Relaxed structures: amorphous SiO2/HfO2 with an oxide layer of 50% Sc and 50% Tl

Each slab has the added oxide between SiO2 below and HfO2 above. Learned potentials melted, quenched and relaxed it. DFT then relaxed only its middle, for up to 12 steps.

A slab (Hf24O104Sc4Si24Tl4), relaxed in r2SCAN:
160
Lattice="10.5 0 0 0 10.5 0 0 0 29" pbc="T T F"
O 1.223 1.496 5.405
O 0.797 4.043 5.397
O 8.543 4.627 5.373
O 10.306 6.548 5.395
O 5.775 4.204 5.634
O 3.434 2.932 5.689
O 0.224 9.252 5.733
Si 10.056 5 5.878
Si 1.808 2.898 6.013
Si 1.114 0.074 6.186
Si 7.151 4.893 6.197
O 6.842 6.506 6.229
O 2.092 7.518 6.226
O 2.669 10.062 6.239
Si 0.482 7.724 6.278
O 4.549 8.046 6.535
Si 4.738 3.371 6.591
Si 3.081 8.616 6.873
Si 5.918 7.465 7.167
O 5.706 2.26 7.362
O 10.038 4.964 7.509
O 0.391 0.531 7.554
O 7.397 4.171 7.644
O 6.677 8.809 7.648
O 8.363 1.619 7.739
O 1.788 3.089 7.651
O 4.088 4.281 7.788
O 0.072 7.45 7.853
Si 7.131 2.637 8.129
Si 9.507 0.617 8.361
O 2.691 8.867 8.439
Si 2.647 4.184 8.523
O 1.87 5.605 8.513
Si 0.286 5.98 8.534
O 5.611 6.534 8.459
O 8.942 9.605 8.466
Si 7.537 9.067 8.994
O 6.979 2.574 9.733
O 9.934 1.01 9.827
O 7.631 7.643 9.755
Si 6.312 6.696 9.911
O 10.153 5.949 10.008
Si 2.853 9.186 10.042
O 6.852 10.111 10.017
O 2.659 3.665 10.059
O 4.299 9.883 10.374
O 9.879 3.418 10.63
O 6.865 5.352 10.572
O 1.681 10.11 10.669
O 5.293 7.375 10.935
O 2.744 7.8 10.872
Si 9.881 1.885 11.136
Si 10.171 4.879 11.221
Si 5.691 10.097 11.174
Si 7.026 2.196 11.291
O 3.68 5.495 11.55
O 5.734 1.235 11.632
Si 2.609 4.303 11.572
Si 3.896 7.068 11.747
O 8.423 1.561 11.805
O 1.114 4.911 11.93
O 0.633 1.57 12.073
Si 7.307 5.008 12.08
Si 1.51 0.168 12.22
O 6.793 3.483 12.232
O 8.928 5.209 12.223
Tl 9.157 8.247 12.526
O 6.111 9.346 12.506
O 3.061 3.294 12.688
O 2.966 0.408 12.835
Sc 4.229 1.846 13.133
O 0.587 9.744 13.17
O 6.624 5.902 13.256
O 4.006 7.509 13.271
Sc 5.744 8.102 14.076
O 6.239 3.804 14.909
Si 6.678 5.319 14.857
O 4.528 1.667 14.986
O 10.424 7.75 14.982
O 8.92 0.364 15.139
O 7.685 8.353 15.12
Hf 0.097 9.759 15.207
O 8.225 5.567 15.274
O 5.342 9.563 15.346
Tl 2.018 6.195 15.464
O 5.662 6.397 15.59
O 1.725 0.057 15.792
Tl 8.948 2.952 15.949
Hf 7.198 10.176 15.937
Sc 3.665 0.085 16.027
Hf 8.983 7.109 16.256
Sc 5.351 2.825 16.494
O 6.917 1.497 16.885
O 10.001 9.175 17.209
O 4.216 4.345 17.261
O 10.338 6.021 17.303
O 4.141 1.393 17.396
O 6.763 4.511 17.5
Hf 5.525 6.139 17.649
O 7.446 7.059 17.765
O 7.107 9.658 17.851
O 3.483 9.499 18
O 3.485 6.495 18.118
Hf 6.984 0.995 18.942
O 8.302 2.441 19.066
Tl 0.265 2.459 19.09
Hf 3.495 4.374 19.092
Hf 0.017 9.376 19.093
Hf 3.621 0.855 19.182
O 5.651 2.502 19.23
O 2.713 2.623 19.21
Hf 0.02 6.17 19.242
O 5.433 7.656 19.22
Hf 7.142 3.982 19.331
O 1.334 7.825 19.268
Hf 3.404 8.061 19.283
Hf 7.315 8.332 19.341
O 9.273 7.795 19.516
O 5.334 5.083 19.744
O 1.706 5.113 19.762
O 8.86 5.069 19.805
O 8.668 10.244 19.765
O 1.754 10.44 19.756
O 5.376 10.389 19.829
O 0.06 1.3 21.415
O 3.567 1.296 21.409
O 7.072 1.297 21.41
O 7.071 6.55 21.418
O 0.07 6.552 21.423
O 3.576 6.551 21.415
O 0.068 4.026 21.613
O 3.571 4.023 21.6
O 7.07 4.022 21.609
O 0.066 9.271 21.615
O 3.567 9.271 21.608
O 7.07 9.269 21.611
Hf 1.821 5.142 21.899
Hf 5.321 5.14 21.897
Hf 8.818 5.141 21.905
Hf 1.817 10.389 21.898
Hf 5.319 10.385 21.892
Hf 8.816 10.389 21.899
Hf 7.067 2.549 22.996
Hf 0.067 2.553 22.999
Hf 3.569 2.553 22.991
Hf 0.068 7.805 23.009
Hf 3.57 7.802 23.002
Hf 7.068 7.801 23.005
O 1.816 1.261 23.366
O 5.319 1.257 23.361
O 8.814 1.258 23.372
O 1.822 3.702 23.421
O 5.316 3.699 23.422
O 8.816 3.7 23.429
O 1.827 6.51 23.373
O 5.32 6.507 23.375
O 8.818 6.509 23.381
O 1.818 8.953 23.429
O 5.318 8.951 23.425
O 8.816 8.953 23.433

A slab (Hf24O104Sc4Si24Tl4), relaxed in r2SCAN:
160
Lattice="10.5 0 0 0 10.5 0 0 0 29" pbc="T T F"
O 5.078 5.465 5.336
O 4.267 8.167 5.282
O 4.216 2.88 5.41
O 3.462 0.288 5.525
O 9.48 2.924 5.722
O 1.594 2.156 5.804
O 6.843 3.628 5.775
O 1.657 8.867 5.921
Si 5.261 3.991 6.036
Si 5.203 6.975 5.961
Si 3.259 9.254 6.032
Si 3.172 1.799 6.081
O 6.788 7.422 6.064
O 10.28 0.239 6.157
O 8.656 5.58 6.245
Si 8.335 3.964 6.349
O 9.494 8.159 6.293
Si 0.085 1.847 6.354
Si 0.212 9.227 6.645
Si 8.275 7.118 6.725
O 4.516 6.729 7.401
O 4.916 3.97 7.648
O 3.715 9.208 7.603
O 3.427 1.845 7.692
O 8.313 3.641 7.93
O 0.013 2.103 7.955
O 8.092 7.309 8.346
O 0.502 9.185 8.263
Si 3.869 7.798 8.4
Si 4.4 2.756 8.621
Si 9.313 2.744 8.823
O 2.362 7.375 8.828
O 5.733 1.923 9.016
Si 1.027 8.104 9.369
O 8.293 1.662 9.48
O 10.408 6.936 9.491
O 4.926 8.228 9.54
Si 8.82 7.03 9.77
O 3.551 3.227 9.899
Si 6.873 2.123 10.138
O 9.971 3.537 10.069
O 6.773 3.679 10.537
O 8.223 5.759 10.573
O 5.592 6.064 10.689
O 8.584 8.275 10.755
O 1.416 8.782 10.829
Si 5.131 7.588 11.003
Si 6.834 5.151 11.149
O 1.417 2.316 11.312
Si 2.89 3.068 11.357
O 6.791 1.323 11.548
Si 10.442 3.001 11.514
O 3.659 7.604 11.605
O 6.239 8.391 11.894
O 2.686 4.527 12.008
O 1.199 6.565 11.99
Si 2.144 7.872 12.041
O 9.326 2.002 12.168
Si 7.857 8.521 12.18
O 3.891 2.263 12.33
O 0.15 4.245 12.54
O 8.42 10.015 12.495
Si 8 1.076 12.607
O 6.718 5.113 12.762
Si 1.46 5.217 12.832
Tl 0.789 10.468 12.992
O 8.285 7.6 13.427
O 2.187 8.439 13.543
Si 3.909 2.634 13.938
O 4.541 6.51 13.88
Si 5.668 5.391 14.015
O 7.65 1.254 14.15
O 4.954 3.903 14.207
O 2.403 2.968 14.398
O 1.662 5.577 14.381
Tl 9.018 3.995 14.541
O 4.495 1.345 14.699
Sc 3.14 7.15 15.083
O 6.671 5.824 15.226
Hf 8.01 7.404 15.411
O 7.046 9.227 15.43
Sc 5.351 10.224 15.438
Sc 8.571 0.132 15.73
Tl 1.815 0.728 15.87
O 9.385 6.049 15.932
O 4.106 8.835 15.936
Tl 6.489 2.91 15.974
Sc 1.948 4.135 16.04
O 9.689 1.743 16.079
O 9.576 8.939 16.116
O 3.352 5.491 16.398
O 2.911 2.754 17.033
O 5.548 0.318 17.426
O 0.196 4.051 17.447
O 8.062 7.349 17.733
O 8.461 0.213 17.84
Hf 9.364 5.515 17.845
O 2.874 7.533 17.832
O 3.075 0.17 17.917
O 8.064 3.868 17.873
O 5.44 7.238 17.926
Hf 9.569 2.328 17.962
O 5.175 3.844 18.089
Hf 4.326 8.999 18.076
Hf 4.259 1.943 18.217
Hf 4.233 5.673 18.232
Hf 9.53 8.804 18.163
O 0.082 6.934 18.55
O 0.578 1.509 18.769
O 0.685 9.251 19.165
Hf 7.088 0.321 19.402
Hf 1.892 0.357 19.528
O 5.923 1.947 19.531
Hf 6.823 3.837 19.5
Hf 6.878 7.28 19.456
Hf 1.802 7.434 19.469
O 5.875 9.166 19.479
O 8.425 2.073 19.815
O 5.787 5.586 19.768
O 8.35 5.601 19.796
O 2.991 5.762 19.789
O 3.237 1.897 19.899
O 3.165 9.027 19.916
O 8.39 8.998 19.864
O 1.963 0.318 21.553
O 7.212 0.315 21.553
O 1.963 3.816 21.555
O 7.21 3.817 21.555
O 1.962 7.317 21.552
O 7.213 7.313 21.552
O 4.49 0.317 21.754
O 9.742 0.314 21.753
O 4.49 3.82 21.753
O 9.74 3.811 21.754
O 4.491 7.317 21.751
O 9.741 7.314 21.751
Hf 3.38 2.068 22.038
Hf 8.629 2.062 22.039
Hf 3.379 5.569 22.038
Hf 8.63 5.563 22.038
Hf 3.38 9.066 22.038
Hf 8.631 9.065 22.038
Hf 0.718 0.312 23.141
Hf 5.965 0.315 23.14
Hf 0.716 3.811 23.14
Hf 5.965 3.817 23.141
Hf 0.715 7.313 23.139
Hf 5.968 7.315 23.139
O 2.014 2.064 23.511
O 7.26 2.064 23.51
O 2.014 5.567 23.512
O 7.264 5.568 23.512
O 2.014 9.065 23.511
O 7.263 9.068 23.509
O 4.82 2.069 23.566
O 10.072 2.062 23.565
O 4.823 5.569 23.565
O 10.073 5.563 23.563
O 4.822 9.065 23.565
O 10.072 9.063 23.564

A slab (Hf24O104Sc4Si24Tl4), relaxed in r2SCAN:
160
Lattice="10.5 0 0 0 10.5 0 0 0 29" pbc="T T F"
O 6.141 0.869 5.251
O 5.346 5.989 5.429
O 4.824 8.987 5.372
O 8.602 1.873 5.538
O 6.362 3.542 5.478
O 3.577 0.885 5.871
Si 7.016 2.098 5.878
Si 4.957 0.007 5.979
O 0.947 1.643 6.012
O 10.083 3.88 6.001
Si 5.143 7.518 6.039
O 1.465 5.712 6.105
O 9.335 6.486 6.062
Si 9.977 2.309 6.347
Si 5.979 4.816 6.407
O 6.708 7.78 6.519
Si 10.425 5.354 6.557
Si 2.174 0.802 6.692
O 1.809 9.721 6.664
Si 7.979 6.825 6.937
O 3.753 7.246 6.902
O 7.331 5.355 7.127
Si 2.366 6.455 7.256
O 6.782 2.084 7.491
O 5.356 10.391 7.577
O 5.014 4.557 7.688
O 1.222 7.476 7.801
O 9.706 1.882 7.893
Si 1.21 9.049 8.011
O 10.347 5.186 8.173
Si 6.513 0.741 8.348
O 2.41 1.189 8.288
O 8.545 7.534 8.257
O 10.334 9.829 8.287
O 2.702 5.34 8.383
O 7.905 10.429 8.366
Si 9.359 0.531 8.727
Si 4.13 4.897 9.004
O 2.193 9.275 9.266
Si 2.463 0.304 9.668
Si 10.393 5.339 9.809
Si 8.406 7.421 9.832
O 6.184 1.141 9.866
O 4.048 3.541 9.896
O 4.664 6.065 10.014
O 8.856 5.896 10.209
O 9.335 0.949 10.292
O 3.847 0.264 10.438
O 0.183 3.825 10.384
O 6.934 7.87 10.356
O 9.393 8.517 10.498
O 1.36 0.762 10.735
O 0.871 6.282 10.656
Si 5.231 0.694 11.078
Si 10.438 0.885 11.475
Si 3.978 3.352 11.512
Tl 7.659 3.693 11.629
Si 4.346 6.245 11.623
Si 6.525 8.403 11.842
O 4.912 2.058 11.947
O 2.434 3.103 11.872
Si 0.858 3.538 11.853
O 2.858 6.719 11.912
O 5.889 9.924 11.858
Si 9.503 8.643 12.11
O 4.575 4.703 12.216
O 5.403 7.311 12.305
O 0.018 2.229 12.377
Si 1.234 6.415 12.421
O 10.065 10.137 12.441
O 10.476 7.536 12.657
O 7.947 8.465 12.692
O 0.716 4.847 12.755
O 7.918 3.637 13.892
Tl 2.738 9.004 13.928
O 1.739 6.72 14.012
Tl 6.167 2.05 14.752
Tl 9.106 0.783 15.394
O 6.997 6.211 15.374
Hf 8.394 4.598 15.532
O 9.923 6.04 15.601
Sc 8.479 7.722 15.679
O 3.291 5.184 16.044
Hf 1.55 6.396 15.985
O 6.957 8.965 15.978
O 2.907 8.024 16.065
O 10.018 8.988 16.057
O 9.496 3.158 16.33
O 6.478 3.873 16.34
Hf 5.255 5.583 16.31
O 5.213 7.181 17.537
O 1.289 5.117 17.78
O 1.167 7.587 17.779
O 8.442 7.685 17.763
O 8.339 5.096 17.873
Hf 3.022 8.763 17.882
Hf 6.648 8.851 17.88
O 4.781 9.875 17.92
O 1.488 10.151 17.909
O 8.345 10.247 17.935
Sc 10.077 3.819 18.111
O 4.905 4.678 18.148
Hf 10.108 9.02 18.064
Sc 2.886 3.847 18.242
Sc 6.897 3.688 18.386
O 1.117 2.611 18.524
O 6.342 1.83 18.806
O 3.446 2.041 19.032
O 8.688 2.737 19.071
Hf 1.558 0.957 19.449
O 3.197 7.392 19.357
Hf 4.844 0.705 19.479
Hf 8.189 0.934 19.506
Hf 1.266 6.343 19.474
Hf 4.964 6.255 19.478
Hf 8.402 6.387 19.451
O 6.624 7.46 19.582
O 10.09 7.624 19.694
O 10.154 0.01 19.81
O 2.981 4.921 19.933
O 10.144 5.048 19.933
O 6.667 4.941 19.996
O 3.092 10.123 19.987
O 6.602 10.109 19.98
O 1.362 0.885 21.611
O 4.856 0.888 21.609
O 8.364 0.885 21.608
O 1.361 6.135 21.606
O 4.856 6.137 21.606
O 8.363 6.135 21.603
O 1.366 3.607 21.802
O 4.863 3.611 21.801
O 8.366 3.609 21.795
O 1.365 8.858 21.8
O 4.863 8.862 21.8
O 8.365 8.86 21.802
Hf 3.114 4.728 22.092
Hf 6.616 4.727 22.087
Hf 10.116 4.726 22.089
Hf 3.113 9.979 22.093
Hf 6.615 9.977 22.092
Hf 10.116 9.977 22.093
Hf 1.365 2.142 23.195
Hf 4.864 2.144 23.192
Hf 8.366 2.143 23.188
Hf 1.364 7.39 23.191
Hf 4.863 7.394 23.19
Hf 8.365 7.389 23.189
O 10.115 0.85 23.564
O 3.113 0.852 23.565
O 6.613 0.852 23.56
O 3.116 3.294 23.622
O 6.617 3.293 23.616
O 10.113 3.292 23.618
O 3.111 6.101 23.561
O 6.614 6.101 23.555
O 10.113 6.098 23.558
O 3.115 8.543 23.62
O 6.614 8.541 23.619
O 10.115 8.54 23.62

A slab (Hf24O104Sc4Si24Tl4), relaxed in r2SCAN:
160
Lattice="10.5 0 0 0 10.5 0 0 0 29" pbc="T T F"
O 1.266 4.502 5.253
O 9.204 5.132 5.43
O 0.423 7.21 5.362
O 2.024 1.841 5.579
O 6.231 4.824 5.618
O 1.295 9.807 5.646
O 7.524 7.031 5.687
Si 0.225 5.643 5.818
O 9.134 9.117 5.801
O 6.347 9.361 5.768
O 3.734 3.728 5.962
Si 7.704 5.474 6.025
Si 2.143 3.384 6.082
Si 0.193 8.676 6.087
Si 7.675 8.526 6.248
O 3.873 10.435 6.17
Si 2.305 0.413 6.312
Si 4.957 4.532 6.647
Si 5.14 9.681 6.843
O 4.251 5.845 7.285
O 0.579 5.734 7.412
O 1.551 3.405 7.624
O 7.866 5.01 7.573
O 4.654 8.32 7.583
O 0.396 8.59 7.678
O 2.048 0.667 7.896
O 5.615 3.677 7.864
O 7.579 8.41 7.874
O 5.914 10.472 8.045
O 7.849 2.363 8.313
Si 7.139 3.821 8.393
Si 4.088 7.032 8.373
Si 1.022 4.642 8.536
O 2.556 7.418 8.723
Si 7.001 9.549 8.868
Si 1.189 8.236 9.026
O 8.266 10.481 9.304
Si 2.153 0.592 9.523
O 2.268 4.967 9.527
O 10.251 4.683 9.584
Si 7.96 1.538 9.738
O 4.849 6.543 9.7
O 7.123 4.319 9.918
O 0.055 7.373 9.882
O 1.605 9.55 9.886
O 3.688 0.788 10.059
O 1.005 1.549 10.098
O 6.419 8.868 10.209
O 6.437 1.479 10.335
Si 10.206 5.958 10.645
O 9.169 1.996 10.69
Si 4.959 1.251 11.068
Si 2.163 4.825 11.164
Si 4.763 6.41 11.306
Si 0.28 2.428 11.358
Si 7.394 4.897 11.356
O 8.711 5.957 11.352
O 1.751 3.335 11.504
Tl 9.678 9.677 11.557
O 0.973 5.855 11.653
O 3.552 5.437 11.772
Si 5.915 8.965 11.765
O 4.589 2.516 11.907
O 6.178 5.834 11.872
O 4.672 7.894 11.937
O 5.278 10.425 12.029
O 10.019 3.702 12.245
O 7.503 3.732 12.467
O 0.372 1.285 12.583
O 7.124 8.586 12.777
Si 8.873 3.748 13.374
Sc 8.103 7.016 13.841
Tl 4.345 3.451 13.92
Tl 1.764 8.822 13.945
Si 0.24 1.746 14.147
O 9.223 2.461 14.338
O 1.357 2.888 14.418
O 8.607 5.001 14.377
O 9.901 7.615 14.377
O 0.315 0.402 15.043
Tl 7.027 10.075 14.964
O 7.412 7.621 15.519
O 4.749 6.839 16.011
O 0.311 5.158 16.194
O 1.689 7.649 16.247
Hf 1.629 3.512 16.276
Hf 10.227 7.173 16.252
O 3.023 2.033 16.511
Sc 8.969 3.918 16.549
O 7.517 2.626 16.748
O 0.08 2.5 16.848
Sc 0.192 0.426 17.049
Hf 3.223 6.846 17.247
Hf 6.419 6.918 17.162
O 9.749 9.113 17.269
O 8.695 6.161 17.367
O 2.676 4.904 17.529
O 6.101 5.093 17.782
O 5.353 0.025 17.898
O 1.954 10.27 17.94
Sc 6.813 1.488 18.104
Hf 3.47 1.246 18.202
O 4.853 7.712 18.361
O 9.028 0.918 18.484
O 9.33 3.959 18.63
O 5.019 2.498 18.656
O 7.34 8.143 18.717
O 2.348 7.266 19.043
O 2.125 2.574 19.058
Hf 8.978 9.349 19.218
Hf 9.145 5.95 19.317
Hf 5.589 9.229 19.422
Hf 5.789 4.153 19.454
Hf 2.192 4.462 19.479
O 10.15 7.712 19.46
Hf 1.824 9.051 19.569
Hf 9.167 2.451 19.813
O 7.296 2.636 19.788
O 4.004 4.999 20.049
O 3.699 10.11 19.966
O 7.254 10.341 20.032
O 0.412 5.171 20.078
O 7.392 5.38 20.108
O 0.238 10.292 20.083
O 2.093 3.838 21.675
O 5.596 3.83 21.678
O 9.093 3.833 21.675
O 2.088 9.084 21.675
O 5.594 9.081 21.68
O 9.085 9.084 21.678
O 2.093 1.108 21.877
O 5.594 1.105 21.884
O 9.091 1.109 21.879
O 2.091 6.361 21.861
O 5.59 6.355 21.869
O 9.088 6.358 21.865
Hf 0.34 5.243 22.153
Hf 3.839 5.241 22.159
Hf 7.34 5.239 22.159
Hf 0.34 10.494 22.164
Hf 3.841 10.494 22.171
Hf 7.342 10.491 22.172
Hf 2.093 2.58 23.261
Hf 5.595 2.576 23.265
Hf 9.095 2.579 23.263
Hf 2.089 7.824 23.254
Hf 5.591 7.822 23.259
Hf 9.089 7.823 23.257
O 0.342 3.869 23.626
O 3.84 3.868 23.631
O 7.345 3.867 23.633
O 0.336 9.114 23.629
O 3.836 9.112 23.633
O 7.339 9.111 23.639
O 0.344 1.428 23.692
O 3.842 1.428 23.697
O 7.345 1.426 23.7
O 0.341 6.673 23.681
O 3.838 6.672 23.685
O 7.34 6.67 23.685

A slab (Hf24O104Sc4Si24Tl4), relaxed in r2SCAN:
160
Lattice="10.5 0 0 0 10.5 0 0 0 29" pbc="T T F"
O 4.432 2.27 5.161
O 1.666 3.479 5.277
O 6.175 0.134 5.446
O 9.395 3.806 5.505
O 7.003 2.709 5.578
O 8.606 9.774 5.83
Si 5.783 1.675 5.888
Si 3.135 2.977 5.894
O 7.207 5.324 6.121
O 6.801 7.912 6.103
Si 0.353 3.848 6.229
Si 7.929 3.869 6.231
O 0.163 8.031 6.152
Si 7.053 9.508 6.272
O 0.58 0.2 6.386
O 3.737 4.37 6.459
O 2.503 6.864 6.605
Si 10.016 9.482 6.569
O 0.433 5.36 6.846
O 2.725 1.775 6.899
Si 6.63 6.561 7.008
Si 0.928 6.899 7.059
Si 3.577 5.791 7.205
O 5.041 6.431 7.296
Si 1.262 1.297 7.389
O 0.365 2.667 7.376
O 5.627 1.62 7.522
O 8.175 3.65 7.818
O 6.676 9.743 7.845
O 9.646 9.429 8.137
O 7.392 6.573 8.452
Si 6.426 0.661 8.58
O 2.892 5.455 8.636
O 0.65 7.372 8.614
O 1.536 0.612 8.817
O 7.923 1.244 8.842
Si 8.246 2.802 9.182
Si 10.132 8.414 9.313
O 5.138 5.124 9.791
O 5.5 0.372 9.852
O 9.688 2.96 9.926
O 6.97 3.156 10.104
Si 3.662 5.758 10.09
Si 7.487 6.915 10.062
O 8.945 7.674 10.138
O 3.482 2.208 10.24
Si 1.474 0.005 10.285
O 0.518 9.198 10.416
Si 4.161 0.822 10.634
O 3.002 10.157 10.675
Si 6.208 4.406 10.776
O 3.935 7.243 10.769
O 7.456 5.503 10.896
O 6.428 7.856 10.867
O 0.77 1.107 11.211
O 2.775 5.005 11.199
Si 10.347 2.45 11.336
Sc 3.138 3.205 11.896
Si 5.129 7.586 11.902
O 5.306 3.843 11.986
Tl 0.602 5.909 11.987
O 4.62 1.047 12.175
O 0.851 3.425 12.171
O 9.149 2.119 12.341
Tl 8.232 10.326 12.319
O 4.911 9.015 12.75
O 5.322 6.383 12.94
Si 4.843 0.016 13.416
O 3.506 3.038 13.915
Sc 5.281 4.476 13.926
O 6.268 0.43 14.114
Sc 10.107 2.538 14.128
O 3.619 0.363 14.423
O 6.628 3.122 14.465
O 1.319 1.709 14.722
O 8.652 1.283 14.787
Si 2.932 1.819 14.891
Si 7.06 1.652 14.977
O 9.751 4.151 15.149
O 4.468 5.051 15.724
Tl 1.748 5.298 15.764
Tl 9.923 9.975 16.147
O 6.942 5.624 16.278
O 3.341 2.107 16.423
O 6.77 1.503 16.543
Hf 8.861 5.127 16.595
O 10.144 6.589 16.644
Si 5.534 5.085 16.888
O 5.67 3.77 17.858
O 8.883 3.586 18.032
O 5.112 6.113 18.166
O 8.476 8.676 18.221
O 1.463 0.852 18.321
O 1.483 3.395 18.26
O 1.857 6.088 18.337
O 1.743 8.599 18.279
O 8.733 0.982 18.389
Hf 3.162 2.046 18.388
Hf 6.883 2.058 18.421
O 5.119 8.634 18.369
O 5.052 1.126 18.526
O 8.439 6.11 18.49
Sc 10.454 7.367 18.531
Hf 10.389 2.189 18.775
Hf 3.365 7.502 18.782
Hf 6.893 7.564 18.762
O 3.54 3.626 19.703
Hf 1.674 4.765 19.806
Hf 8.641 10.002 19.842
Hf 5.233 4.721 19.865
Hf 8.669 4.738 19.918
Hf 1.585 9.96 19.855
Hf 5.095 10.102 19.879
O 6.95 3.579 19.994
O 10.345 8.88 19.996
O 6.899 0.871 20.238
O 10.356 3.574 20.209
O 10.437 6.09 20.23
O 3.369 8.863 20.227
O 6.877 8.882 20.219
O 3.265 0.875 20.256
O 3.476 6.124 20.323
O 6.761 6.174 20.329
O 10.389 0.888 20.357
O 1.629 4.979 21.979
O 5.128 4.982 21.977
O 8.638 4.98 21.979
O 1.63 10.229 21.978
O 5.132 10.233 21.978
O 8.638 10.229 21.979
O 1.63 2.257 22.174
O 5.126 2.26 22.171
O 8.627 2.257 22.176
O 1.626 7.507 22.178
O 5.126 7.509 22.174
O 8.624 7.506 22.177
Hf 3.378 1.146 22.461
Hf 6.876 1.147 22.463
Hf 10.378 1.144 22.462
Hf 3.375 6.397 22.463
Hf 6.874 6.396 22.465
Hf 10.376 6.394 22.465
Hf 1.629 3.731 23.563
Hf 5.127 3.732 23.562
Hf 8.63 3.731 23.563
Hf 1.627 8.982 23.564
Hf 5.127 8.982 23.563
Hf 8.627 8.98 23.563
O 3.377 5.027 23.936
O 6.878 5.025 23.933
O 10.38 5.025 23.938
O 3.377 10.277 23.934
O 6.879 10.276 23.933
O 10.379 10.274 23.936
O 3.379 2.585 23.988
O 6.875 2.586 23.987
O 10.379 2.585 23.985
O 3.378 7.836 23.989
O 6.873 7.835 23.991
O 10.375 7.834 23.988

A slab (Hf24O104Sc4Si24Tl4), relaxed in r2SCAN:
160
Lattice="10.5 0 0 0 10.5 0 0 0 29" pbc="T T F"
O 7.487 4.775 5.3
O 4.785 4.361 5.409
O 6.222 2.207 5.572
O 9.976 4.324 5.733
O 2.153 3.563 5.769
O 9.567 6.902 5.765
Si 6.265 3.812 5.858
O 1.538 8.068 5.985
O 0.274 1.742 6.059
Si 8.825 5.439 6.062
O 6.051 10.086 6.132
O 8.296 1.01 6.225
O 9.984 9.557 6.154
Si 0.625 3.317 6.303
Si 3.409 4.463 6.292
O 2.889 5.972 6.313
O 4.306 8.141 6.389
Si 10.488 8.053 6.503
Si 9.77 0.587 6.646
Si 6.728 1.001 6.556
Si 2.859 7.511 6.753
Si 5.507 8.925 7.135
O 6.395 3.799 7.478
O 8.242 5.737 7.549
O 6.797 7.999 7.573
O 3.838 4.085 7.826
O 0.604 3.731 7.857
O 6.477 1.127 8.183
O 0.049 7.833 8.154
O 9.853 0.628 8.253
O 2.609 7.785 8.337
Si 7.15 6.618 8.366
Si 5.287 4.387 8.488
O 4.895 9.647 8.453
O 5.663 5.964 8.554
Si 1.251 7.284 9.124
Si 5.347 0.499 9.193
O 1.213 5.672 9.32
O 4.034 1.423 9.421
Si 1.045 4.068 9.365
Si 10.335 1.471 9.639
O 1.388 1.001 9.875
O 7.64 6.151 9.898
O 10.367 3.098 9.982
O 2.397 3.413 9.99
O 5.64 4.102 10.056
Si 2.732 1.851 10.308
O 6.04 0.071 10.561
O 0.979 7.961 10.559
Tl 8.802 8.875 10.6
O 9.23 1.093 10.784
Si 6.987 4.834 10.772
O 7.857 3.447 10.899
Si 8.436 2.187 11.779
O 3.072 1.643 11.861
O 0.22 5.779 11.884
Si 0.885 7.231 12.054
O 6.818 5.507 12.213
Si 6.312 10.416 12.16
O 7.288 1.21 12.448
O 2.446 7.105 12.458
O 7.007 8.997 12.451
O 4.931 0.147 12.976
O 9.25 2.84 12.978
O 0.066 8.162 13.092
Si 3.526 0.935 13.247
O 4.954 7.354 13.174
Sc 10.014 4.657 13.314
Hf 6.917 7.121 13.557
Si 3.481 7.127 13.674
O 2.349 10.429 13.727
Tl 6.113 3.404 13.829
O 8.846 6.132 14.071
O 1.184 3.952 14.169
O 3.796 2.032 14.41
O 3.327 5.667 14.489
O 3.038 8.137 14.852
O 7.897 8.318 14.945
Hf 9.942 7.651 15.005
Si 1.906 4.988 15.137
Si 2.331 9.57 15.127
O 6.215 6.337 15.293
O 0.842 6.194 15.361
O 0.829 9.298 15.699
Tl 7.228 0.453 16.064
Tl 10.235 2.318 16.098
O 3.414 10.337 16.08
Sc 4.603 5.402 16.217
O 5.347 3.626 16.26
Hf 3.7 2.23 16.396
O 2.7 4.199 16.374
Hf 7.204 7.54 16.805
O 9.285 8.108 16.958
O 5.821 9.008 17.035
O 2.018 1.575 17.272
O 8.395 5.87 17.522
O 9.236 0.44 17.716
O 4.956 1.215 17.694
O 5.67 6.154 17.703
Sc 7.086 4.326 17.837
Sc 0.026 9.411 17.838
Hf 4.182 9.777 17.911
O 8.464 2.985 18.008
O 1.972 6.168 18.179
O 2.094 9.392 18.332
O 5.682 3.666 18.897
O 7.301 7.853 18.996
Hf 1.905 1.242 19.224
O 0.557 2.8 19.189
O 4.128 8.139 19.155
Hf 9.053 1.641 19.293
Hf 1.887 4.422 19.272
Hf 9.007 6.646 19.259
O 0.081 7.987 19.329
O 3.228 2.844 19.353
Hf 2.103 7.599 19.478
Hf 5.275 2.011 19.627
Hf 5.591 6.809 19.556
O 0.189 0.304 19.839
O 3.793 0.343 19.806
O 7.143 1.078 19.839
O 0.159 5.402 19.907
O 7.279 5.508 19.901
O 3.648 5.656 19.956
O 1.952 3.902 21.491
O 5.455 3.899 21.489
O 8.949 3.901 21.488
O 8.951 9.15 21.491
O 1.956 9.152 21.495
O 5.45 9.15 21.489
O 1.952 1.18 21.687
O 5.45 1.178 21.688
O 8.951 1.177 21.685
O 1.953 6.43 21.685
O 5.452 6.427 21.683
O 8.953 6.429 21.686
Hf 0.202 0.067 21.976
Hf 3.701 0.065 21.977
Hf 7.2 0.066 21.973
Hf 0.201 5.317 21.973
Hf 3.702 5.316 21.971
Hf 7.201 5.316 21.972
Hf 1.952 2.653 23.075
Hf 5.451 2.653 23.076
Hf 8.95 2.653 23.073
Hf 1.954 7.901 23.077
Hf 5.452 7.902 23.073
Hf 8.952 7.902 23.076
O 0.199 3.949 23.447
O 3.703 3.948 23.447
O 7.202 3.95 23.45
O 7.199 9.199 23.448
O 0.201 1.508 23.5
O 3.7 1.506 23.502
O 7.202 1.507 23.498
O 0.203 6.756 23.5
O 3.703 6.754 23.498
O 7.202 6.756 23.497
O 0.201 9.198 23.451
O 3.705 9.197 23.453
